Relaxed structures from a DFT study of an adlayer of AlF on Mo(110)

They can include metastable forms and reference structures, such as a clean host or a free molecule. Learned potentials proposed many of the starting structures, and made any amorphous part.

A slab (Al10F10Mo64), relaxed in rev-vdW-DF2 with the first 32 atoms held:
84
Lattice="10.9074 0 0 -3.6358 10.2836 0 0 0 22.5" pbc="T T F"
Mo 0 0 6
Mo 2.727 0 6
Mo 5.454 0 6
Mo 8.181 0 6
Mo -0.909 2.571 6
Mo 1.818 2.571 6
Mo 4.545 2.571 6
Mo 7.272 2.571 6
Mo -1.818 5.142 6
Mo 0.909 5.142 6
Mo 3.636 5.142 6
Mo 6.363 5.142 6
Mo -2.727 7.713 6
Mo 0 7.713 6
Mo 2.727 7.713 6
Mo 5.454 7.713 6
Mo 0.909 1.285 8.226
Mo 3.636 1.285 8.226
Mo 6.363 1.285 8.226
Mo 9.089 1.285 8.226
Mo 0 3.856 8.226
Mo 2.727 3.856 8.226
Mo 5.454 3.856 8.226
Mo 8.181 3.856 8.226
Mo -0.909 6.427 8.226
Mo 1.818 6.427 8.226
Mo 4.545 6.427 8.226
Mo 7.272 6.427 8.226
Mo -1.818 8.998 8.226
Mo 0.909 8.998 8.226
Mo 3.636 8.998 8.226
Mo 6.363 8.998 8.226
Mo 5.458 0 10.426
Mo 1.815 2.571 10.443
Mo 4.544 2.579 10.433
Mo 9.991 2.553 10.438
Mo -1.817 5.142 10.44
Mo 6.364 5.131 10.438
Mo 0.924 5.167 10.435
Mo -2.722 7.71 10.439
Mo 5.454 7.711 10.421
Mo -0.923 10.274 10.435
Mo 8.178 -0.001 10.474
Mo 10.899 0.007 10.504
Mo 7.281 2.565 10.504
Mo 3.633 5.138 10.497
Mo -0.002 7.714 10.496
Mo 2.731 7.727 10.47
Mo 6.357 1.223 12.607
Mo 3.613 1.252 12.576
Mo 0.044 3.917 12.571
Mo 8.223 3.874 12.619
Mo 7.253 6.388 12.589
Mo 4.554 6.469 12.599
Mo 0.938 9.042 12.626
Mo 3.631 8.982 12.645
Mo 6.31 8.98 12.591
Mo 0.929 1.33 12.654
Mo 2.713 3.834 12.676
Mo -0.907 6.413 12.676
Mo 5.451 3.837 12.787
Mo 1.846 6.471 12.77
Mo -1.831 9.014 12.772
Mo 9.072 1.254 12.889
Al 4.593 2.266 14.748
Al -0.754 2.79 14.693
Al 3.661 5.261 14.749
Al 7.909 7.623 14.681
Al 7.326 2.553 14.768
Al 6.484 5.241 14.813
Al 0.018 7.821 14.767
Al 7.128 10.235 14.779
Al 2.698 0.295 14.935
Al 0.803 5.04 14.935
F 6.047 1.896 15.898
F 7.36 4.087 15.945
F 7.07 8.704 15.924
F 1.168 0.535 15.967
F 3.509 1.587 16.041
F 2.364 4.944 15.999
F 5.036 5.565 15.967
F 0.226 6.483 16.008
F -0.207 9.194 15.98
F -0.082 3.766 16.077

A slab (Al10F10Mo64), relaxed in rev-vdW-DF2 with the first 32 atoms held:
84
Lattice="10.9074 0 0 -3.6358 10.2836 0 0 0 22.5" pbc="T T F"
Mo 0 0 6
Mo 2.727 0 6
Mo 5.454 0 6
Mo 8.181 0 6
Mo -0.909 2.571 6
Mo 1.818 2.571 6
Mo 4.545 2.571 6
Mo 7.272 2.571 6
Mo -1.818 5.142 6
Mo 0.909 5.142 6
Mo 3.636 5.142 6
Mo 6.363 5.142 6
Mo -2.727 7.713 6
Mo 0 7.713 6
Mo 2.727 7.713 6
Mo 5.454 7.713 6
Mo 0.909 1.285 8.226
Mo 3.636 1.285 8.226
Mo 6.363 1.285 8.226
Mo 9.089 1.285 8.226
Mo 0 3.856 8.226
Mo 2.727 3.856 8.226
Mo 5.454 3.856 8.226
Mo 8.181 3.856 8.226
Mo -0.909 6.427 8.226
Mo 1.818 6.427 8.226
Mo 4.545 6.427 8.226
Mo 7.272 6.427 8.226
Mo -1.818 8.998 8.226
Mo 0.909 8.998 8.226
Mo 3.636 8.998 8.226
Mo 6.363 8.998 8.226
Mo 8.185 0 10.423
Mo 4.533 2.576 10.449
Mo 7.269 2.578 10.428
Mo 0.918 5.136 10.447
Mo 9.092 5.13 10.434
Mo 3.646 5.159 10.444
Mo -2.725 7.711 10.419
Mo 0.005 7.709 10.433
Mo 1.802 10.275 10.432
Mo 2.717 0.009 10.505
Mo 10.905 0 10.468
Mo -0.898 2.564 10.506
Mo 1.814 2.559 10.453
Mo 6.358 5.14 10.495
Mo 2.727 7.712 10.495
Mo 5.459 7.728 10.461
Mo 6.33 1.248 12.573
Mo 9.083 1.227 12.6
Mo 0.027 3.865 12.621
Mo 2.763 3.904 12.641
Mo -0.928 6.377 12.589
Mo 7.285 6.468 12.594
Mo -1.867 8.981 12.584
Mo 3.664 9.046 12.621
Mo 6.37 8.999 12.634
Mo 3.651 1.312 12.655
Mo 5.446 3.829 12.661
Mo 1.813 6.419 12.658
Mo 4.588 6.493 12.749
Mo 8.17 3.83 12.784
Mo 0.893 9.005 12.77
Mo 0.905 1.279 12.911
Al 7.312 2.254 14.748
Al 6.394 5.251 14.743
Al -0.286 7.618 14.68
Al -0.862 2.52 14.771
Al 1.991 2.799 14.803
Al 3.589 5.125 14.812
Al -1.697 5.225 14.81
Al 2.735 7.824 14.759
Al -1.085 10.22 14.785
Al 5.411 0.286 14.935
F 3.881 0.513 15.945
F 8.755 1.878 15.898
F -0.825 4.058 15.921
F -1.13 8.686 15.924
F 6.216 1.581 16.032
F 5.067 4.912 15.973
F 7.759 5.549 15.965
F 2.93 6.452 15.982
F 2.516 9.185 15.978
F 1.999 2.877 16.493

A slab (Al10F10Mo64), relaxed in rev-vdW-DF2 with the first 32 atoms held:
84
Lattice="10.9074 0 0 -3.6358 10.2836 0 0 0 22.5" pbc="T T F"
Mo 0 0 6
Mo 2.727 0 6
Mo 5.454 0 6
Mo 8.181 0 6
Mo -0.909 2.571 6
Mo 1.818 2.571 6
Mo 4.545 2.571 6
Mo 7.272 2.571 6
Mo -1.818 5.142 6
Mo 0.909 5.142 6
Mo 3.636 5.142 6
Mo 6.363 5.142 6
Mo -2.727 7.713 6
Mo 0 7.713 6
Mo 2.727 7.713 6
Mo 5.454 7.713 6
Mo 0.909 1.285 8.226
Mo 3.636 1.285 8.226
Mo 6.363 1.285 8.226
Mo 9.089 1.285 8.226
Mo 0 3.856 8.226
Mo 2.727 3.856 8.226
Mo 5.454 3.856 8.226
Mo 8.181 3.856 8.226
Mo -0.909 6.427 8.226
Mo 1.818 6.427 8.226
Mo 4.545 6.427 8.226
Mo 7.272 6.427 8.226
Mo -1.818 8.998 8.226
Mo 0.909 8.998 8.226
Mo 3.636 8.998 8.226
Mo 6.363 8.998 8.226
Mo 8.182 0.024 10.442
Mo 1.806 2.569 10.43
Mo 6.362 5.144 10.449
Mo 2.728 7.705 10.425
Mo 5.459 7.714 10.434
Mo -0.917 10.266 10.414
Mo 1.813 10.277 10.444
Mo 10.897 0.011 10.488
Mo 4.546 2.568 10.455
Mo 7.27 2.574 10.507
Mo 9.99 2.58 10.453
Mo 0.916 5.145 10.454
Mo 3.642 5.141 10.485
Mo -1.809 5.15 10.451
Mo -2.713 7.707 10.457
Mo 0.013 7.708 10.497
Mo 3.6 1.218 12.534
Mo 0.915 1.259 12.616
Mo -0.002 3.87 12.627
Mo 8.184 3.881 12.641
Mo 7.266 6.407 12.643
Mo 4.573 6.471 12.633
Mo -1.814 9.027 12.647
Mo 0.9 9.025 12.637
Mo 3.673 9.066 12.56
Mo 6.342 1.3 12.746
Mo 2.711 3.783 12.676
Mo 1.868 6.44 12.712
Mo -0.878 6.47 12.746
Mo 6.359 8.996 12.674
Mo 9.086 1.316 12.788
Mo 5.452 3.86 12.764
Al 2.693 7.926 14.609
Al 4.379 2.335 14.684
Al 0.831 5.122 14.71
Al -2.565 7.483 14.696
Al -0.48 2.601 14.804
Al 3.569 5.144 14.758
Al 6.364 5.318 14.837
Al 4.313 10.073 14.937
Al 7.314 10.091 14.94
Al 7.574 2.645 14.985
F 0.433 1.342 15.858
F 7.258 1.153 16.001
F 9.167 2.876 16.045
F 6.961 4.047 16.028
F 2.167 4.996 16.023
F 4.876 5.615 15.967
F -2.76 8.777 15.998
F 5.785 9.831 15.982
F 3.312 8.785 16.051
F 4.279 2.364 16.359

A slab (Al10F10Mo64), relaxed in rev-vdW-DF2 with the first 32 atoms held:
84
Lattice="10.9074 0 0 -3.6358 10.2836 0 0 0 22.5" pbc="T T F"
Mo 0 0 6
Mo 2.727 0 6
Mo 5.454 0 6
Mo 8.181 0 6
Mo -0.909 2.571 6
Mo 1.818 2.571 6
Mo 4.545 2.571 6
Mo 7.272 2.571 6
Mo -1.818 5.142 6
Mo 0.909 5.142 6
Mo 3.636 5.142 6
Mo 6.363 5.142 6
Mo -2.727 7.713 6
Mo 0 7.713 6
Mo 2.727 7.713 6
Mo 5.454 7.713 6
Mo 0.909 1.285 8.226
Mo 3.636 1.285 8.226
Mo 6.363 1.285 8.226
Mo 9.089 1.285 8.226
Mo 0 3.856 8.226
Mo 2.727 3.856 8.226
Mo 5.454 3.856 8.226
Mo 8.181 3.856 8.226
Mo -0.909 6.427 8.226
Mo 1.818 6.427 8.226
Mo 4.545 6.427 8.226
Mo 7.272 6.427 8.226
Mo -1.818 8.998 8.226
Mo 0.909 8.998 8.226
Mo 3.636 8.998 8.226
Mo 6.363 8.998 8.226
Mo 0.008 0.017 10.407
Mo 8.187 0.009 10.443
Mo 7.269 2.571 10.432
Mo 0.896 5.13 10.436
Mo -2.713 7.71 10.426
Mo 5.442 7.698 10.433
Mo 1.82 2.583 10.471
Mo 4.54 2.57 10.456
Mo 9.995 2.561 10.489
Mo 3.647 5.147 10.475
Mo 6.352 5.146 10.478
Mo -1.809 5.15 10.472
Mo -0.005 7.711 10.454
Mo 2.743 7.727 10.454
Mo -0.906 10.281 10.483
Mo 1.809 10.268 10.458
Mo 6.367 9.018 12.504
Mo 6.363 1.252 12.605
Mo 2.738 3.886 12.648
Mo 1.804 6.431 12.571
Mo 7.342 6.499 12.626
Mo -1.778 8.964 12.614
Mo 0.876 1.238 12.692
Mo 3.65 1.327 12.701
Mo 9.077 1.28 12.68
Mo 5.425 3.815 12.684
Mo -0.036 3.861 12.741
Mo 8.159 3.881 12.681
Mo -0.894 6.444 12.674
Mo 0.888 9.001 12.738
Mo 3.639 9.022 12.673
Mo 4.543 6.394 12.769
Al 1.72 2.622 14.676
Al 6.357 5.195 14.688
Al 5.553 7.926 14.655
Al 7.26 10.02 14.721
Al 7.372 2.363 14.761
Al 0.996 5.305 14.791
Al 2.716 7.467 14.762
Al 5.738 0.011 14.945
Al 2.803 0.105 14.932
Al 9.117 4.56 15.03
F -2.207 9.609 15.856
F 6.575 1.277 16.027
F 8.601 3.03 15.999
F 7.72 5.421 15.959
F 2.004 6.281 16.017
F 2.746 8.849 15.975
F 6.16 9.071 15.975
F 0.591 10.185 16.034
F 2.379 1.696 16.053
F -0.43 5.199 16.051

A slab (Al12F12Mo64), relaxed in rev-vdW-DF2 with the first 32 atoms held:
88
Lattice="10.9074 0 0 -3.6358 10.2836 0 0 0 22.5" pbc="T T F"
Mo 0 0 6
Mo 2.727 0 6
Mo 5.454 0 6
Mo 8.181 0 6
Mo -0.909 2.571 6
Mo 1.818 2.571 6
Mo 4.545 2.571 6
Mo 7.272 2.571 6
Mo -1.818 5.142 6
Mo 0.909 5.142 6
Mo 3.636 5.142 6
Mo 6.363 5.142 6
Mo -2.727 7.713 6
Mo 0 7.713 6
Mo 2.727 7.713 6
Mo 5.454 7.713 6
Mo 0.909 1.285 8.226
Mo 3.636 1.285 8.226
Mo 6.363 1.285 8.226
Mo 9.089 1.285 8.226
Mo 0 3.856 8.226
Mo 2.727 3.856 8.226
Mo 5.454 3.856 8.226
Mo 8.181 3.856 8.226
Mo -0.909 6.427 8.226
Mo 1.818 6.427 8.226
Mo 4.545 6.427 8.226
Mo 7.272 6.427 8.226
Mo -1.818 8.998 8.226
Mo 0.909 8.998 8.226
Mo 3.636 8.998 8.226
Mo 6.363 8.998 8.226
Mo 5.455 0.003 10.426
Mo 8.196 0.024 10.431
Mo 1.81 2.57 10.441
Mo 4.544 2.576 10.428
Mo -1.814 5.141 10.44
Mo 6.352 5.13 10.448
Mo 2.725 7.712 10.43
Mo 5.458 7.714 10.433
Mo 8.181 7.706 10.446
Mo -0.923 10.259 10.433
Mo 0.001 0.003 10.513
Mo -0.906 2.57 10.453
Mo 7.273 2.572 10.502
Mo 3.635 5.142 10.498
Mo 0.919 5.156 10.452
Mo 0.001 7.71 10.5
Mo 3.583 1.223 12.547
Mo 3.693 9.075 12.547
Mo 0.029 3.897 12.626
Mo 8.199 3.869 12.639
Mo 7.238 6.38 12.6
Mo 4.553 6.467 12.65
Mo 0.9 1.278 12.698
Mo 6.339 1.262 12.652
Mo 2.703 3.818 12.658
Mo -0.919 6.412 12.662
Mo 0.934 9.03 12.664
Mo 6.358 8.994 12.676
Mo 9.105 1.302 12.81
Mo 5.448 3.853 12.778
Mo 1.833 6.442 12.768
Mo -1.823 9 12.778
Al 4.388 2.378 14.618
Al 2.862 7.95 14.622
Al -0.754 2.765 14.743
Al 8.055 7.474 14.679
Al 7.261 2.613 14.766
Al 0.822 5.057 14.835
Al 3.614 5.155 14.765
Al 6.406 5.267 14.834
Al -0.003 7.744 14.774
Al 2.871 0.207 14.942
Al 7.276 10.077 14.975
Al 4.35 10.178 14.959
F 1.354 0.53 15.968
F 7.248 1.269 16.006
F 7.141 4.005 15.994
F 2.274 4.791 16.001
F 4.954 5.529 16.003
F 0.121 6.343 16.005
F -0.185 9.084 16.031
F 3.83 1.466 16.067
F 7.665 8.427 16.113
F 3.463 8.863 16.062
F 5.815 10.139 16.071
F -0.78 2.843 16.431

A slab (Al12F12Mo64), relaxed in rev-vdW-DF2 with the first 32 atoms held:
88
Lattice="10.9074 0 0 -3.6358 10.2836 0 0 0 22.5" pbc="T T F"
Mo 0 0 6
Mo 2.727 0 6
Mo 5.454 0 6
Mo 8.181 0 6
Mo -0.909 2.571 6
Mo 1.818 2.571 6
Mo 4.545 2.571 6
Mo 7.272 2.571 6
Mo -1.818 5.142 6
Mo 0.909 5.142 6
Mo 3.636 5.142 6
Mo 6.363 5.142 6
Mo -2.727 7.713 6
Mo 0 7.713 6
Mo 2.727 7.713 6
Mo 5.454 7.713 6
Mo 0.909 1.285 8.226
Mo 3.636 1.285 8.226
Mo 6.363 1.285 8.226
Mo 9.089 1.285 8.226
Mo 0 3.856 8.226
Mo 2.727 3.856 8.226
Mo 5.454 3.856 8.226
Mo 8.181 3.856 8.226
Mo -0.909 6.427 8.226
Mo 1.818 6.427 8.226
Mo 4.545 6.427 8.226
Mo 7.272 6.427 8.226
Mo -1.818 8.998 8.226
Mo 0.909 8.998 8.226
Mo 3.636 8.998 8.226
Mo 6.363 8.998 8.226
Mo 5.454 -0.001 10.434
Mo 8.197 0.024 10.441
Mo 1.818 2.571 10.433
Mo 4.546 2.574 10.438
Mo 9.997 2.568 10.438
Mo -1.818 5.142 10.434
Mo 6.346 5.117 10.441
Mo 0.926 5.166 10.441
Mo -2.726 7.716 10.438
Mo 2.725 7.71 10.438
Mo 5.453 7.713 10.433
Mo -0.926 10.26 10.441
Mo -0.001 0 10.499
Mo 7.272 2.571 10.5
Mo 3.636 5.142 10.499
Mo -0.001 7.713 10.5
Mo 3.592 1.224 12.558
Mo 0.043 3.918 12.558
Mo 7.228 6.367 12.558
Mo 3.679 9.059 12.559
Mo 0.926 1.319 12.669
Mo 6.337 1.258 12.669
Mo 2.708 3.822 12.668
Mo 8.206 3.885 12.669
Mo -0.935 6.399 12.669
Mo 4.563 6.461 12.669
Mo 0.935 9.027 12.669
Mo 6.344 8.965 12.669
Mo 9.088 1.284 12.79
Mo 5.455 3.858 12.791
Mo 1.817 6.426 12.791
Mo -1.816 8.999 12.791
Al 4.4 2.363 14.634
Al -0.763 2.777 14.635
Al 8.035 7.507 14.635
Al 2.874 7.918 14.634
Al 0.001 0 14.78
Al 7.273 2.569 14.78
Al 3.637 5.141 14.779
Al 0.001 7.712 14.779
Al 2.858 0.183 14.961
Al 0.779 4.958 14.961
Al 6.494 5.325 14.96
Al 4.415 10.098 14.961
F 1.325 0.334 16.027
F 7.397 1.21 16.027
F 7.147 3.93 16.027
F 2.313 4.806 16.026
F 4.96 5.478 16.026
F 0.125 6.353 16.027
F -0.124 9.071 16.027
F 5.948 9.947 16.027
F 3.764 1.465 16.077
F -0.124 3.676 16.077
F 7.399 6.606 16.077
F 3.507 8.818 16.078

A slab (Al12F12Mo64), relaxed in rev-vdW-DF2 with the first 32 atoms held:
88
Lattice="10.9074 0 0 -3.6358 10.2836 0 0 0 22.5" pbc="T T F"
Mo 0 0 6
Mo 2.727 0 6
Mo 5.454 0 6
Mo 8.181 0 6
Mo -0.909 2.571 6
Mo 1.818 2.571 6
Mo 4.545 2.571 6
Mo 7.272 2.571 6
Mo -1.818 5.142 6
Mo 0.909 5.142 6
Mo 3.636 5.142 6
Mo 6.363 5.142 6
Mo -2.727 7.713 6
Mo 0 7.713 6
Mo 2.727 7.713 6
Mo 5.454 7.713 6
Mo 0.909 1.285 8.226
Mo 3.636 1.285 8.226
Mo 6.363 1.285 8.226
Mo 9.089 1.285 8.226
Mo 0 3.856 8.226
Mo 2.727 3.856 8.226
Mo 5.454 3.856 8.226
Mo 8.181 3.856 8.226
Mo -0.909 6.427 8.226
Mo 1.818 6.427 8.226
Mo 4.545 6.427 8.226
Mo 7.272 6.427 8.226
Mo -1.818 8.998 8.226
Mo 0.909 8.998 8.226
Mo 3.636 8.998 8.226
Mo 6.363 8.998 8.226
Mo 5.451 0.006 10.43
Mo 8.195 0.025 10.428
Mo -0.905 2.569 10.449
Mo 1.815 2.566 10.445
Mo 4.541 2.571 10.439
Mo -1.814 5.14 10.438
Mo 6.352 5.13 10.443
Mo 0.919 5.156 10.449
Mo 2.725 7.712 10.426
Mo 5.458 7.713 10.431
Mo 8.18 7.705 10.439
Mo -0.917 10.267 10.441
Mo 0.003 0.003 10.511
Mo 7.271 2.573 10.505
Mo 3.636 5.141 10.501
Mo 0.001 7.712 10.498
Mo 3.694 9.081 12.546
Mo 3.598 1.242 12.604
Mo 0.036 3.899 12.624
Mo 8.198 3.867 12.635
Mo 7.234 6.374 12.596
Mo 4.553 6.468 12.644
Mo 0.939 9.024 12.646
Mo 0.895 1.282 12.684
Mo 6.35 1.27 12.654
Mo 2.709 3.834 12.657
Mo -0.918 6.408 12.659
Mo 6.357 8.995 12.673
Mo 9.108 1.304 12.808
Mo 5.436 3.84 12.789
Mo 1.835 6.448 12.768
Mo -1.832 8.985 12.753
Al 2.876 7.95 14.62
Al 4.37 2.374 14.719
Al -0.752 2.769 14.74
Al 8.052 7.476 14.672
Al 2.801 0.109 14.804
Al 7.26 2.625 14.776
Al 0.826 5.056 14.836
Al 3.623 5.165 14.774
Al 6.403 5.261 14.832
Al 0.01 7.733 14.766
Al 7.273 10.083 14.976
Al 4.353 10.182 14.962
F 1.393 0.531 15.944
F 7.256 1.27 15.993
F 7.161 4.021 15.988
F 2.276 4.802 15.99
F 4.962 5.552 15.994
F 0.121 6.347 16.005
F -0.149 9.117 15.996
F 7.669 8.444 16.101
F 3.472 8.862 16.06
F 5.82 10.149 16.074
F 4.381 2.445 16.406
F -0.774 2.837 16.426

A slab (Al12F12Mo64), relaxed in rev-vdW-DF2 with the first 32 atoms held:
88
Lattice="10.9074 0 0 -3.6358 10.2836 0 0 0 22.5" pbc="T T F"
Mo 0 0 6
Mo 2.727 0 6
Mo 5.454 0 6
Mo 8.181 0 6
Mo -0.909 2.571 6
Mo 1.818 2.571 6
Mo 4.545 2.571 6
Mo 7.272 2.571 6
Mo -1.818 5.142 6
Mo 0.909 5.142 6
Mo 3.636 5.142 6
Mo 6.363 5.142 6
Mo -2.727 7.713 6
Mo 0 7.713 6
Mo 2.727 7.713 6
Mo 5.454 7.713 6
Mo 0.909 1.285 8.226
Mo 3.636 1.285 8.226
Mo 6.363 1.285 8.226
Mo 9.089 1.285 8.226
Mo 0 3.856 8.226
Mo 2.727 3.856 8.226
Mo 5.454 3.856 8.226
Mo 8.181 3.856 8.226
Mo -0.909 6.427 8.226
Mo 1.818 6.427 8.226
Mo 4.545 6.427 8.226
Mo 7.272 6.427 8.226
Mo -1.818 8.998 8.226
Mo 0.909 8.998 8.226
Mo 3.636 8.998 8.226
Mo 6.363 8.998 8.226
Mo 5.454 0.001 10.431
Mo 8.197 0.024 10.435
Mo 1.813 2.574 10.438
Mo 4.545 2.574 10.434
Mo -1.813 5.138 10.438
Mo 6.346 5.117 10.439
Mo -2.724 7.714 10.434
Mo 2.725 7.711 10.432
Mo 5.455 7.713 10.431
Mo -0.926 10.26 10.439
Mo -0.001 0.002 10.504
Mo -0.908 2.573 10.453
Mo 7.274 2.571 10.503
Mo 3.635 5.141 10.498
Mo 0.92 5.157 10.45
Mo 0 7.712 10.498
Mo 3.587 1.22 12.558
Mo 0.032 3.901 12.62
Mo 7.227 6.359 12.558
Mo 3.684 9.066 12.551
Mo 0.923 1.305 12.671
Mo 6.338 1.258 12.664
Mo 2.716 3.821 12.656
Mo 8.194 3.876 12.672
Mo -0.94 6.404 12.656
Mo 4.565 6.46 12.667
Mo 0.933 9.028 12.667
Mo 6.346 8.966 12.665
Mo 9.099 1.299 12.81
Mo 5.451 3.854 12.791
Mo 1.826 6.44 12.766
Mo -1.82 8.996 12.791
Al 4.403 2.353 14.633
Al 8.021 7.507 14.633
Al 2.873 7.923 14.624
Al -0.756 2.788 14.739
Al 7.262 2.56 14.789
Al 0.844 5.05 14.828
Al 3.65 5.133 14.774
Al -0.016 7.72 14.774
Al 7.265 10.274 14.789
Al 2.855 0.184 14.965
Al 6.493 5.324 14.966
Al 4.419 10.104 14.963
F 1.323 0.333 16.017
F 7.38 1.2 16.022
F 7.141 3.927 16.017
F 2.286 4.783 15.997
F 4.952 5.473 16.032
F 0.11 6.319 15.997
F -0.129 9.063 16.031
F 5.944 9.932 16.023
F 3.766 1.459 16.077
F 7.396 6.605 16.078
F 3.507 8.808 16.069
F -0.756 2.785 16.429

A slab (Al13F13Mo64), relaxed in rev-vdW-DF2 with the first 32 atoms held:
90
Lattice="10.9074 0 0 -3.6358 10.2836 0 0 0 22.5" pbc="T T F"
Mo 0 0 6
Mo 2.727 0 6
Mo 5.454 0 6
Mo 8.181 0 6
Mo -0.909 2.571 6
Mo 1.818 2.571 6
Mo 4.545 2.571 6
Mo 7.272 2.571 6
Mo -1.818 5.142 6
Mo 0.909 5.142 6
Mo 3.636 5.142 6
Mo 6.363 5.142 6
Mo -2.727 7.713 6
Mo 0 7.713 6
Mo 2.727 7.713 6
Mo 5.454 7.713 6
Mo 0.909 1.285 8.226
Mo 3.636 1.285 8.226
Mo 6.363 1.285 8.226
Mo 9.089 1.285 8.226
Mo 0 3.856 8.226
Mo 2.727 3.856 8.226
Mo 5.454 3.856 8.226
Mo 8.181 3.856 8.226
Mo -0.909 6.427 8.226
Mo 1.818 6.427 8.226
Mo 4.545 6.427 8.226
Mo 7.272 6.427 8.226
Mo -1.818 8.998 8.226
Mo 0.909 8.998 8.226
Mo 3.636 8.998 8.226
Mo 6.363 8.998 8.226
Mo 0.019 0.02 10.427
Mo 8.182 0.003 10.426
Mo 4.533 2.565 10.44
Mo 7.267 2.578 10.427
Mo 0.9 5.144 10.439
Mo -2.708 7.713 10.447
Mo 5.457 7.706 10.423
Mo 1.802 10.265 10.431
Mo 1.812 2.578 10.457
Mo 9.982 2.566 10.483
Mo 3.636 5.149 10.456
Mo 6.364 5.142 10.489
Mo 9.082 5.133 10.459
Mo 0.008 7.707 10.465
Mo 2.742 7.728 10.477
Mo -0.903 10.28 10.524
Mo 6.305 1.218 12.542
Mo 6.421 9.069 12.536
Mo 0.003 3.847 12.636
Mo 5.415 3.809 12.65
Mo 2.751 3.88 12.61
Mo 3.669 9.018 12.645
Mo 3.613 1.264 12.72
Mo 9.068 1.287 12.664
Mo -0.929 6.41 12.689
Mo 1.828 6.432 12.65
Mo 7.298 6.476 12.654
Mo -1.797 9.01 12.716
Mo 0.915 1.274 12.753
Mo 8.143 3.85 12.758
Mo 4.57 6.421 12.763
Mo 0.904 8.999 12.79
Al 7.114 2.383 14.604
Al 5.598 7.927 14.597
Al 1.944 2.703 14.742
Al 0.905 5.137 14.696
Al 6.296 5.149 14.742
Al -0.943 2.715 14.792
Al 8.941 5.332 14.833
Al -0.161 7.61 14.822
Al 2.784 7.67 14.76
Al 5.738 0.122 14.925
Al 3.633 5.004 14.875
Al 6.883 10.233 14.918
Al 2.682 0.039 15.269
F 4.333 0.464 16.003
F 9.969 1.369 16.031
F 5.05 4.648 16.027
F 7.55 5.642 16.027
F 5.922 8.939 16.041
F 2.679 9.009 16.021
F -2.616 9.928 15.994
F 6.729 1.413 16.052
F -1.329 4.048 16.065
F 0.456 6.267 16.093
F 3.153 6.395 16.071
F 2.293 1.737 16.193
F -0.598 8.668 16.183

A slab (Al13F13Mo64), relaxed in rev-vdW-DF2 with the first 32 atoms held:
90
Lattice="10.9074 0 0 -3.6358 10.2836 0 0 0 22.5" pbc="T T F"
Mo 0 0 6
Mo 2.727 0 6
Mo 5.454 0 6
Mo 8.181 0 6
Mo -0.909 2.571 6
Mo 1.818 2.571 6
Mo 4.545 2.571 6
Mo 7.272 2.571 6
Mo -1.818 5.142 6
Mo 0.909 5.142 6
Mo 3.636 5.142 6
Mo 6.363 5.142 6
Mo -2.727 7.713 6
Mo 0 7.713 6
Mo 2.727 7.713 6
Mo 5.454 7.713 6
Mo 0.909 1.285 8.226
Mo 3.636 1.285 8.226
Mo 6.363 1.285 8.226
Mo 9.089 1.285 8.226
Mo 0 3.856 8.226
Mo 2.727 3.856 8.226
Mo 5.454 3.856 8.226
Mo 8.181 3.856 8.226
Mo -0.909 6.427 8.226
Mo 1.818 6.427 8.226
Mo 4.545 6.427 8.226
Mo 7.272 6.427 8.226
Mo -1.818 8.998 8.226
Mo 0.909 8.998 8.226
Mo 3.636 8.998 8.226
Mo 6.363 8.998 8.226
Mo 0.018 0.016 10.434
Mo 4.528 2.579 10.436
Mo 7.267 2.571 10.421
Mo 0.909 5.142 10.439
Mo 5.461 7.708 10.427
Mo 1.795 10.265 10.427
Mo 4.544 10.279 10.43
Mo 2.72 0.005 10.512
Mo 1.807 2.58 10.454
Mo 9.983 2.552 10.479
Mo 6.364 5.143 10.488
Mo 9.09 5.126 10.462
Mo 3.639 5.162 10.452
Mo -2.705 7.707 10.45
Mo 0.003 7.707 10.464
Mo 2.742 7.73 10.479
Mo 6.3 1.207 12.536
Mo 6.428 9.064 12.548
Mo -0.018 3.814 12.647
Mo 5.427 3.817 12.643
Mo 1.819 6.454 12.643
Mo 9.053 1.248 12.659
Mo 3.635 1.309 12.678
Mo 8.138 3.836 12.748
Mo 2.746 3.896 12.661
Mo -0.935 6.382 12.677
Mo 7.31 6.466 12.655
Mo -1.802 9.008 12.721
Mo 3.66 9.011 12.658
Mo 0.925 1.28 12.802
Mo 4.591 6.449 12.751
Mo 0.901 9.016 12.763
Al 7.105 2.33 14.607
Al 0.873 5.197 14.623
Al 5.612 7.917 14.614
Al 6.384 5.134 14.739
Al 9.942 2.531 14.773
Al 1.937 2.794 14.793
Al 3.735 5.012 14.815
Al 2.74 7.615 14.78
Al -0.254 7.692 14.765
Al 5.68 0.064 14.939
Al 9.035 5.201 14.852
Al 2.722 0.218 14.989
Al 7.14 10.084 14.951
F 4.22 0.083 16.045
F 10.194 1.206 16.039
F 6.546 1.394 16.047
F 5.113 4.669 16.013
F 7.649 5.578 16.025
F 2.759 8.971 16
F -2.267 9.752 15.995
F 2.442 1.767 16.132
F -1.339 3.839 16.053
F 1.302 4.167 16.067
F 3.095 6.294 16.051
F 6.162 8.821 16.066
F -0.101 7.554 16.448
